Relaxed crystal structures

Sr3Ta6Si4O26 (P-62m), relaxed in r2SCANh:
{"group": "P-62m", "cell": {"a": 8.914, "c": 7.625}, "sites": [["Sr", "3f", 0.3997, 0, 0], ["Ta", "6i", 0.7616, 0, 0.2548], ["Si", "4h", "1/3", "2/3", 0.2894], ["O", "2d", "1/3", "2/3", 0.5], ["O", "3f", 0.7837, 0, 0], ["O", "3g", 0.7147, 0, 0.5], ["O", "6i", 0.1871, 0, 0.2698], ["O", "12l", 0.1773, 0.6865, 0.2067]]}

CsLu2TaO6 (C2/m), relaxed in r2SCANh:
{"group": "C2/m", "cell": {"a": 5.63, "b": 9.808, "c": 7.49, "beta": 105.17}, "sites": [["Ta", "2a", 0, 0, 0], ["Lu", "4g", 0, 0.3326, 0], ["Cs", "2d", 0, 0.5, 0.5], ["O", "4i", 0.7423, 0, 0.1417], ["O", "8j", 0.2027, 0.1513, 0.1423]]}

Cs4NaLu3Ta2O12 (P21212), relaxed in r2SCANh:
{"group": "P2_12_12", "cell": {"a": 5.697, "b": 14.028, "c": 9.803}, "sites": [["Na", "2a", 0, 0, 0.1117], ["Lu", "2a", 0, 0, 0.4384], ["Ta", "2a", 0, 0, 0.7848], ["Ta", "2b", 0, 0.5, 0.7277], ["Lu", "2b", 0, 0.5, 0.3897], ["Lu", "2b", 0, 0.5, 0.0502], ["Cs", "4c", 0.9476, 0.2336, 0.1215], ["Cs", "4c", 0.9002, 0.2466, 0.6189], ["O", "4c", 0.6972, 0.0768, 0.7799], ["O", "4c", 0.1605, 0.0782, 0.9181], ["O", "4c", 0.1558, 0.0723, 0.6239], ["O", "4c", 0.2067, 0.0756, 0.288], ["O", "4c", 0.6557, 0.0765, 0.4341], ["O", "4c", 0.6204, 0.0815, 0.1275]]}

Rb4NaLu3Ta2O12 (P21212), relaxed in r2SCANh:
{"group": "P2_12_12", "cell": {"a": 5.659, "b": 13.252, "c": 9.761}, "sites": [["Na", "2a", 0, 0, 0.0937], ["Lu", "2a", 0, 0, 0.4208], ["Ta", "2a", 0, 0, 0.7675], ["Ta", "2b", 0, 0.5, 0.7462], ["Lu", "2b", 0, 0.5, 0.4071], ["Lu", "2b", 0, 0.5, 0.0676], ["Rb", "4c", 0.961, 0.235, 0.1158], ["Rb", "4c", 0.8747, 0.2479, 0.6069], ["O", "4c", 0.6962, 0.0815, 0.762], ["O", "4c", 0.1608, 0.0829, 0.9012], ["O", "4c", 0.1546, 0.0779, 0.6058], ["O", "4c", 0.2067, 0.0809, 0.2704], ["O", "4c", 0.6555, 0.0814, 0.417], ["O", "4c", 0.625, 0.0857, 0.1091]]}

RbHf2TaO7 (Pnma), relaxed in r2SCANh:
{"group": "Pnma", "cell": {"a": 9.572, "b": 3.902, "c": 18.417}, "sites": [["Rb", "4c", 0.6941, 0.25, 0.2176], ["Ta", "4c", 0.629, 0.25, 0.872], ["Hf", "4c", 0.9592, 0.25, 0.926], ["Hf", "4c", 0.2851, 0.25, 0.9834], ["O", "4c", 0.7494, 0.25, 0.9863], ["O", "4c", 0.0597, 0.25, 0.0387], ["O", "4c", 0.352, 0.25, 0.1], ["O", "4c", 0.8294, 0.25, 0.8439], ["O", "4c", 0.157, 0.25, 0.8976], ["O", "4c", 0.5564, 0.25, 0.7839], ["O", "4c", 0.4579, 0.25, 0.9306]]}

Rb3Lu5Ta2O14 (Cmcm), relaxed in r2SCANh:
{"group": "Cmcm", "cell": {"a": 22.946, "b": 5.647, "c": 13.607}, "sites": [["Lu", "4a", 0, 0, 0], ["Ta", "8e", 0.1429, 0, 0], ["Lu", "8e", 0.2851, 0, 0], ["Lu", "8e", 0.4289, 0, 0], ["Rb", "4c", 0, 0.9271, 0.25], ["Rb", "8g", 0.1511, 0.3392, 0.25], ["O", "8f", 0, 0.6661, 0.0773], ["O", "16h", 0.1442, 0.695, 0.0754], ["O", "16h", 0.0786, 0.15, 0.0784], ["O", "16h", 0.2078, 0.1538, 0.0759]]}

Rb3NaLuTaO6 (C2), relaxed in r2SCANh:
{"group": "C2", "cell": {"a": 5.78, "b": 10.025, "c": 6.687, "beta": 106.59}, "sites": [["Ta", "2a", 0, 0, 0], ["Lu", "2a", 0, 0.3337, 0], ["Na", "2a", 0, 0.6668, 0], ["Rb", "2b", 0, 0.5072, 0.5], ["Rb", "2b", 0, 0.1674, 0.5], ["Rb", "2b", 0, 0.8257, 0.5], ["O", "4c", 0.1828, 0.1522, 0.1724], ["O", "4c", 0.7697, 0.9853, 0.177], ["O", "4c", 0.2252, 0.8628, 0.1756]]}

K3NaLuTaO6 (C2), relaxed in r2SCANh:
{"group": "C2", "cell": {"a": 5.717, "b": 9.903, "c": 6.387, "beta": 107.3}, "sites": [["Ta", "2a", 0, 0, 0], ["Lu", "2a", 0, 0.3343, 0], ["Na", "2a", 0, 0.6669, 0], ["K", "2b", 0, 0.5099, 0.5], ["K", "2b", 0, 0.1669, 0.5], ["K", "2b", 0, 0.8233, 0.5], ["O", "4c", 0.1887, 0.153, 0.1825], ["O", "4c", 0.7713, 0.9867, 0.1864], ["O", "4c", 0.228, 0.8615, 0.186]]}

Rb4NaLu3Ta2O12 (C2), relaxed in r2SCANh:
{"group": "C2", "cell": {"a": 13.374, "b": 9.76, "c": 5.66, "beta": 97.42}, "sites": [["Na", "2a", 0, -0.0003, 0], ["Lu", "2a", 0, 0.3277, 0], ["Ta", "2a", 0, 0.6727, 0], ["Ta", "2b", 0, 0.1602, 0.5], ["Lu", "2b", 0, 0.4992, 0.5], ["Lu", "2b", 0, 0.8386, 0.5], ["Rb", "4c", 0.2387, 0.0343, 0.0348], ["Rb", "4c", 0.2517, 0.8079, 0.5409], ["O", "4c", 0.0813, 0.6675, 0.721], ["O", "4c", 0.0822, 0.8075, 0.1853], ["O", "4c", 0.0789, 0.5119, 0.1778], ["O", "4c", 0.0812, 0.1771, 0.2325], ["O", "4c", 0.0807, 0.3229, 0.6804], ["O", "4c", 0.0859, 0.015, 0.6509]]}

Rb4NaLu3Ta2O12 (P2), relaxed in r2SCANh:
{"group": "P2", "cell": {"a": 5.666, "b": 9.775, "c": 6.887, "beta": 105.1}, "sites": [["Na", "1a", 0, 0.0014, 0], ["Lu", "1a", 0, 0.3298, 0], ["Ta", "1a", 0, 0.6714, 0], ["Ta", "1c", 0.5, 0.1636, 0], ["Lu", "1c", 0.5, 0.5006, 0], ["Lu", "1c", 0.5, 0.8375, 0], ["Rb", "1d", 0.5, 0.9817, 0.5], ["Rb", "1d", 0.5, 0.4026, 0.5], ["Rb", "1b", 0, 0.1805, 0.5], ["Rb", "1b", 0, 0.77, 0.5], ["O", "2e", 0.7425, 0.668, 0.1553], ["O", "2e", 0.2114, 0.8075, 0.1663], ["O", "2e", 0.2016, 0.512, 0.1533], ["O", "2e", 0.2653, 0.181, 0.1708], ["O", "2e", 0.7066, 0.3213, 0.1616], ["O", "2e", 0.685, 0.0175, 0.1692]]}

Rb4NaLu3Ta2O12 (P2221), relaxed in r2SCANh:
{"group": "P222_1", "cell": {"a": 5.66, "b": 9.784, "c": 13.295}, "sites": [["Na", "2c", 0, 0.0236, 0.25], ["Lu", "2c", 0, 0.348, 0.25], ["Ta", "2c", 0, 0.6945, 0.25], ["Ta", "2d", 0.5, 0.1812, 0.25], ["Lu", "2d", 0.5, 0.519, 0.25], ["Lu", "2d", 0.5, 0.8626, 0.25], ["Rb", "2a", 0.0547, 0, 0], ["Rb", "2b", 0.1334, 0.5, 0], ["Rb", "4e", 0.6108, 0.2766, 0.9962], ["O", "4e", 0.697, 0.6876, 0.3311], ["O", "4e", 0.1606, 0.8295, 0.3309], ["O", "4e", 0.1543, 0.535, 0.33], ["O", "4e", 0.206, 0.199, 0.3293], ["O", "4e", 0.6551, 0.3463, 0.3317], ["O", "4e", 0.6253, 0.0385, 0.3355]]}

Rb4NaLu3Ta2O12 (P21), relaxed in r2SCANh:
{"group": "P2_1", "cell": {"a": 5.654, "b": 13.303, "c": 9.793, "beta": 90.26}, "sites": [["Rb", "2a", 0.1183, 0, 0.2713], ["Rb", "2a", 0.2094, 0.994, 0.7787], ["Rb", "2a", 0.295, 0.4766, 0.4427], ["Rb", "2a", 0.3923, 0.4955, 0.9415], ["Na", "2a", 0.2537, 0.2301, 0.4175], ["Lu", "2a", 0.2472, 0.7465, 0.4211], ["Lu", "2a", 0.2444, 0.7447, 0.0807], ["Lu", "2a", 0.2537, 0.2462, 0.0904], ["Ta", "2a", 0.2473, 0.7375, 0.7431], ["Ta", "2a", 0.2554, 0.25, 0.7457], ["O", "2a", 0.0457, 0.3191, 0.2455], ["O", "2a", 0.0499, 0.6686, 0.2508], ["O", "2a", 0.0889, 0.6608, 0.9057], ["O", "2a", 0.0929, 0.329, 0.6086], ["O", "2a", 0.0995, 0.3265, 0.9052], ["O", "2a", 0.1255, 0.6548, 0.5951], ["O", "2a", 0.3793, 0.8245, 0.6028], ["O", "2a", 0.4001, 0.8234, 0.9042], ["O", "2a", 0.4069, 0.1696, 0.9051], ["O", "2a", 0.4171, 0.1642, 0.6168], ["O", "2a", 0.4407, 0.8302, 0.2485], ["O", "2a", 0.4616, 0.1564, 0.2323]]}
